Relaxed structures from a DFT study of CC(O)O adsorbed on Ir(111)

They can include metastable forms and reference structures, such as a clean host or a free molecule. Learned potentials proposed many of the starting structures, and made any amorphous part.

A slab (C2Ir96O2), relaxed in rev-vdW-DF2 with the first 64 atoms held:
100
Lattice="10.9144 0 0 -5.4572 9.4522 0 0 0 27.5" pbc="T T F"
Ir 1.364 0.788 6
Ir 4.093 0.788 6
Ir 6.822 0.788 6
Ir 9.55 0.788 6
Ir 0 3.151 6
Ir 2.729 3.151 6
Ir 5.457 3.151 6
Ir 8.186 3.151 6
Ir -1.364 5.514 6
Ir 1.364 5.514 6
Ir 4.093 5.514 6
Ir 6.822 5.514 6
Ir -2.729 7.877 6
Ir 0 7.877 6
Ir 2.729 7.877 6
Ir 5.457 7.877 6
Ir 0 0 8.228
Ir 2.729 0 8.228
Ir 5.457 0 8.228
Ir 8.186 0 8.228
Ir -1.364 2.363 8.228
Ir 1.364 2.363 8.228
Ir 4.093 2.363 8.228
Ir 6.822 2.363 8.228
Ir -2.729 4.726 8.228
Ir 0 4.726 8.228
Ir 2.729 4.726 8.228
Ir 5.457 4.726 8.228
Ir -4.093 7.089 8.228
Ir -1.364 7.089 8.228
Ir 1.364 7.089 8.228
Ir 4.093 7.089 8.228
Ir 0 1.575 10.456
Ir 2.729 1.575 10.456
Ir 5.457 1.575 10.456
Ir 8.186 1.575 10.456
Ir -1.364 3.938 10.456
Ir 1.364 3.938 10.456
Ir 4.093 3.938 10.456
Ir 6.822 3.938 10.456
Ir -2.729 6.301 10.456
Ir 0 6.301 10.456
Ir 2.729 6.301 10.456
Ir 5.457 6.301 10.456
Ir -4.093 8.665 10.456
Ir -1.364 8.665 10.456
Ir 1.364 8.665 10.456
Ir 4.093 8.665 10.456
Ir 1.364 0.788 12.684
Ir 4.093 0.788 12.684
Ir 6.822 0.788 12.684
Ir 9.55 0.788 12.684
Ir 0 3.151 12.684
Ir 2.729 3.151 12.684
Ir 5.457 3.151 12.684
Ir 8.186 3.151 12.684
Ir -1.364 5.514 12.684
Ir 1.364 5.514 12.684
Ir 4.093 5.514 12.684
Ir 6.822 5.514 12.684
Ir -2.729 7.877 12.684
Ir 0 7.877 12.684
Ir 2.729 7.877 12.684
Ir 5.457 7.877 12.684
Ir 0.013 0.007 14.895
Ir 2.731 0.004 14.902
Ir 5.45 0.001 14.896
Ir 1.379 2.348 14.928
Ir 4.084 2.345 14.933
Ir -1.36 2.36 14.892
Ir 6.821 2.359 14.89
Ir -2.726 4.731 14.892
Ir 0.004 4.725 14.902
Ir 2.734 4.721 14.893
Ir 5.458 4.725 14.897
Ir -4.077 7.097 14.904
Ir -1.363 7.096 14.898
Ir 1.369 7.089 14.892
Ir 4.1 7.09 14.894
Ir 2.73 9.448 14.903
Ir -0.042 1.588 17.076
Ir 5.519 1.583 17.076
Ir 8.195 1.573 17.08
Ir -1.354 3.93 17.079
Ir 6.83 3.931 17.077
Ir 1.369 3.958 17.075
Ir 4.116 3.955 17.073
Ir -2.714 6.248 17.076
Ir 0.02 6.293 17.087
Ir 2.745 6.298 17.078
Ir 5.466 6.297 17.083
Ir 1.382 8.656 17.085
Ir 4.105 8.653 17.081
Ir 2.735 1.649 17.223
Ir -4.15 8.618 17.152
Ir -1.273 8.607 17.155
C -2.705 9.276 18.326
O 2.736 1.811 19.32
C 2.746 0.523 19.669
O 2.748 0.055 20.777

A slab (C2Ir96O2), relaxed in rev-vdW-DF2 with the first 64 atoms held:
100
Lattice="10.9144 0 0 -5.4572 9.4522 0 0 0 27.5" pbc="T T F"
Ir 1.364 0.788 6
Ir 4.093 0.788 6
Ir 6.822 0.788 6
Ir 9.55 0.788 6
Ir 0 3.151 6
Ir 2.729 3.151 6
Ir 5.457 3.151 6
Ir 8.186 3.151 6
Ir -1.364 5.514 6
Ir 1.364 5.514 6
Ir 4.093 5.514 6
Ir 6.822 5.514 6
Ir -2.729 7.877 6
Ir 0 7.877 6
Ir 2.729 7.877 6
Ir 5.457 7.877 6
Ir 0 0 8.228
Ir 2.729 0 8.228
Ir 5.457 0 8.228
Ir 8.186 0 8.228
Ir -1.364 2.363 8.228
Ir 1.364 2.363 8.228
Ir 4.093 2.363 8.228
Ir 6.822 2.363 8.228
Ir -2.729 4.726 8.228
Ir 0 4.726 8.228
Ir 2.729 4.726 8.228
Ir 5.457 4.726 8.228
Ir -4.093 7.089 8.228
Ir -1.364 7.089 8.228
Ir 1.364 7.089 8.228
Ir 4.093 7.089 8.228
Ir 0 1.575 10.456
Ir 2.729 1.575 10.456
Ir 5.457 1.575 10.456
Ir 8.186 1.575 10.456
Ir -1.364 3.938 10.456
Ir 1.364 3.938 10.456
Ir 4.093 3.938 10.456
Ir 6.822 3.938 10.456
Ir -2.729 6.301 10.456
Ir 0 6.301 10.456
Ir 2.729 6.301 10.456
Ir 5.457 6.301 10.456
Ir -4.093 8.665 10.456
Ir -1.364 8.665 10.456
Ir 1.364 8.665 10.456
Ir 4.093 8.665 10.456
Ir 1.364 0.788 12.684
Ir 4.093 0.788 12.684
Ir 6.822 0.788 12.684
Ir 9.55 0.788 12.684
Ir 0 3.151 12.684
Ir 2.729 3.151 12.684
Ir 5.457 3.151 12.684
Ir 8.186 3.151 12.684
Ir -1.364 5.514 12.684
Ir 1.364 5.514 12.684
Ir 4.093 5.514 12.684
Ir 6.822 5.514 12.684
Ir -2.729 7.877 12.684
Ir 0 7.877 12.684
Ir 2.729 7.877 12.684
Ir 5.457 7.877 12.684
Ir 0.007 0 14.881
Ir 2.73 0.001 14.895
Ir 5.463 0 14.89
Ir 8.198 0.004 14.903
Ir -1.352 2.367 14.901
Ir 1.362 2.372 14.935
Ir 4.092 2.368 14.899
Ir 6.831 2.363 14.901
Ir -2.727 4.728 14.882
Ir 0.009 4.707 14.933
Ir 2.726 4.72 14.911
Ir 5.464 4.729 14.899
Ir -4.086 7.091 14.897
Ir -1.358 7.082 14.896
Ir 1.371 7.079 14.898
Ir 4.101 7.088 14.898
Ir 2.795 1.538 17.084
Ir 8.155 1.55 17.083
Ir 5.473 1.57 17.078
Ir 4.134 3.937 17.074
Ir 6.85 3.94 17.075
Ir -2.706 6.289 17.075
Ir 2.754 6.312 17.071
Ir 5.476 6.304 17.079
Ir 0.013 6.351 17.08
Ir -4.085 8.671 17.074
Ir -1.347 8.657 17.077
Ir 1.386 8.655 17.079
Ir 4.123 8.673 17.076
Ir 0.024 1.52 17.184
Ir -1.4 3.965 17.19
Ir 1.448 3.961 17.257
C -0.141 3.065 18.398
O 1.616 4.054 19.348
C 0.5 3.422 19.718
O 0.115 3.199 20.837

A slab (C2Ir96O2), relaxed in rev-vdW-DF2 with the first 64 atoms held:
100
Lattice="10.9144 0 0 -5.4572 9.4522 0 0 0 27.5" pbc="T T F"
Ir 1.364 0.788 6
Ir 4.093 0.788 6
Ir 6.822 0.788 6
Ir 9.55 0.788 6
Ir 0 3.151 6
Ir 2.729 3.151 6
Ir 5.457 3.151 6
Ir 8.186 3.151 6
Ir -1.364 5.514 6
Ir 1.364 5.514 6
Ir 4.093 5.514 6
Ir 6.822 5.514 6
Ir -2.729 7.877 6
Ir 0 7.877 6
Ir 2.729 7.877 6
Ir 5.457 7.877 6
Ir 0 0 8.228
Ir 2.729 0 8.228
Ir 5.457 0 8.228
Ir 8.186 0 8.228
Ir -1.364 2.363 8.228
Ir 1.364 2.363 8.228
Ir 4.093 2.363 8.228
Ir 6.822 2.363 8.228
Ir -2.729 4.726 8.228
Ir 0 4.726 8.228
Ir 2.729 4.726 8.228
Ir 5.457 4.726 8.228
Ir -4.093 7.089 8.228
Ir -1.364 7.089 8.228
Ir 1.364 7.089 8.228
Ir 4.093 7.089 8.228
Ir 0 1.575 10.456
Ir 2.729 1.575 10.456
Ir 5.457 1.575 10.456
Ir 8.186 1.575 10.456
Ir -1.364 3.938 10.456
Ir 1.364 3.938 10.456
Ir 4.093 3.938 10.456
Ir 6.822 3.938 10.456
Ir -2.729 6.301 10.456
Ir 0 6.301 10.456
Ir 2.729 6.301 10.456
Ir 5.457 6.301 10.456
Ir -4.093 8.665 10.456
Ir -1.364 8.665 10.456
Ir 1.364 8.665 10.456
Ir 4.093 8.665 10.456
Ir 1.364 0.788 12.684
Ir 4.093 0.788 12.684
Ir 6.822 0.788 12.684
Ir 9.55 0.788 12.684
Ir 0 3.151 12.684
Ir 2.729 3.151 12.684
Ir 5.457 3.151 12.684
Ir 8.186 3.151 12.684
Ir -1.364 5.514 12.684
Ir 1.364 5.514 12.684
Ir 4.093 5.514 12.684
Ir 6.822 5.514 12.684
Ir -2.729 7.877 12.684
Ir 0 7.877 12.684
Ir 2.729 7.877 12.684
Ir 5.457 7.877 12.684
Ir 2.731 0.003 14.91
Ir 1.371 2.349 14.917
Ir 4.064 2.342 14.949
Ir 6.81 2.356 14.899
Ir 9.535 2.358 14.875
Ir 0.003 4.722 14.894
Ir 2.731 4.727 14.902
Ir 5.449 4.717 14.896
Ir 8.181 4.721 14.896
Ir -1.359 7.083 14.892
Ir 1.378 7.093 14.899
Ir 4.107 7.106 14.92
Ir 6.815 7.076 14.877
Ir 0.005 9.449 14.907
Ir 2.749 9.45 14.911
Ir -5.455 9.45 14.872
Ir 5.468 1.561 17.089
Ir 8.151 1.595 17.074
Ir -0.023 1.67 17.077
Ir -1.357 3.943 17.075
Ir 4.094 3.937 17.086
Ir 6.828 3.929 17.08
Ir 1.374 3.971 17.08
Ir 5.469 6.247 17.081
Ir -2.712 6.277 17.078
Ir 0.021 6.297 17.078
Ir 2.756 6.319 17.09
Ir -3.991 8.576 17.076
Ir -1.313 8.632 17.078
Ir 1.411 8.655 17.092
Ir 2.728 1.558 17.234
Ir 4.138 8.675 17.246
C 0.246 0.116 18.296
O 2.169 1.23 19.212
C 1.049 0.57 19.534
O 0.693 0.345 20.667
